Relaxed crystal structures

NiMoO4 (Cmcm), relaxed in r2SCAN+U:
{"group": "Cmcm", "cell": {"a": 5.697, "b": 8.578, "c": 6.228}, "sites": [["Ni", "4a", 0, 0, 0], ["Mo", "4c", 0, 0.3547, 0.25], ["O", "8f", 0, 0.2356, 0.0249], ["O", "8g", 0.2586, 0.4777, 0.25]]}
